Crystal record: Mg3VNi4 (R-3m)

This crystal was derived from Mg3VRh4 (R-3m; itself a constructed crystal) by replacing Rh by Ni.

VASP relaxed the cell in r2SCAN, with PBE PAW potentials (Mg, V_sv, Ni), a 500 eV cutoff, Gaussian smearing of 0.1 eV. That geometry also served for RPA@r2SCAN (VASP). A copy was also relaxed with PBEsol (VASP) and the machine-learned potential SevenNet-0.

Computing times, on virtual CPUs of a shared Intel Xeon server
Method | k-points | One run
r2SCAN (VASP) | 10×10×10 | 4 min on 6 CPUs
PBEsol (VASP) | 10×10×10 | 1.8 min on 2 CPUs
RPA@r2SCAN (VASP) | n/a | 5.4 h on 16 CPUs
SevenNet-0 | n/a | under 1 s on 1 CPU
One run is the wall time to compute the 8-atom cell from scratch, at fixed geometry with those k-points, plus any analysis of its bands, orbitals and charges, which differs between methods. The RPA's time for a cell covers about twenty starts of its program, on the primitive cell and several k-meshes, which count as one run.

The properties listed below are for a state with no moment on Ni. The RPA's numerical error is about 5 meV per atom in a crystal with a clear gap and 15 in one without, or at times three times that, so it doesn't resolve smaller differences. Its formation energies count from magnetic elements whose own energies can be 0.1 to 0.2 eV per atom off. The density of states is a broadened average over interpolated bands, and can be 20% or more from the value at the Fermi level itself.

The crystal is trigonal (R-3m). Its primitive cell in POSCAR format:
Mg3VNi4
1.0
-4.2099 0 0
2.1049 -3.6458 0
2.1049 1.2153 6.8539
Mg V Ni
3 1 4
Direct
0 0 0
0.5044 0.2522 0.7565
0.4956 0.7478 0.2435
0 0.5 0.5
0.2628 0.1314 0.3943
0.7372 0.8686 0.6057
0.7666 0.3833 0.15
0.2334 0.6167 0.85

At 0 K, SevenNet-0 finds no imaginary vibration in a supercell of 32 atoms.

Property | Method and value
Formation energy (eV/atom) | r2SCAN gives −0.090, PBEsol gives −0.091, RPA@r2SCAN gives −0.091, SevenNet-0 gives −0.130
Volume per atom (Å³) | r2SCAN gives 13.15, PBEsol gives 13.10, SevenNet-0 gives 13.43
Bulk modulus (GPa) | SevenNet-0 gives 115
Density of states at E_F (states/eV per atom) | r2SCAN gives 0.74, PBEsol gives 0.80

It has no band gap in r2SCAN, and the states at the Fermi level are mainly Ni d and V d.